Relaxed crystal structures

CaLa2GeO6 (R-3), relaxed in HSE06:
{"group": "R-3", "cell": {"a": 5.785, "c": 13.562}, "sites": [["Ca", "3a", 0, 0, 0], ["La", "6c", 0, 0, 0.2594], ["Ge", "3b", 0, 0, 0.5], ["O", "18f", 0.0411, 0.43, 0.2478]]}

Na2LaIO6 (R-3), relaxed in HSE06:
{"group": "R-3", "cell": {"a": 5.816, "c": 14.122}, "sites": [["Na", "6c", 0, 0, 0.2678], ["La", "3a", 0, 0, 0], ["I", "3b", 0, 0, 0.5], ["O", "18f", 0.0445, 0.2814, 0.5771]]}

La2MgSnO6 (R-3), relaxed in HSE06:
{"group": "R-3", "cell": {"a": 5.701, "c": 13.691}, "sites": [["Mg", "3a", 0, 0, 0], ["La", "6c", 0, 0, 0.2505], ["Sn", "3b", 0, 0, 0.5], ["O", "18f", 0.0039, 0.4173, 0.2504]]}

SrLa2SnO6 (R-3), relaxed in HSE06:
{"group": "R-3", "cell": {"a": 6.112, "c": 14.509}, "sites": [["Sr", "3a", 0, 0, 0], ["La", "6c", 0, 0, 0.2749], ["Sn", "3b", 0, 0, 0.5], ["O", "18f", 0.0535, 0.4065, 0.2533]]}

La2MgHfO6 (R-3), relaxed in HSE06:
{"group": "R-3", "cell": {"a": 5.73, "c": 13.773}, "sites": [["Mg", "3a", 0, 0, 0], ["La", "6c", 0, 0, 0.2475], ["Hf", "3b", 0, 0, 0.5], ["O", "18f", 0.0008, 0.4122, 0.2495]]}

CaLa2HfO6 (R-3), relaxed in HSE06:
{"group": "R-3", "cell": {"a": 5.969, "c": 14.394}, "sites": [["Ca", "3a", 0, 0, 0], ["La", "6c", 0, 0, 0.2686], ["Hf", "3b", 0, 0, 0.5], ["O", "18f", 0.0366, 0.408, 0.2536]]}
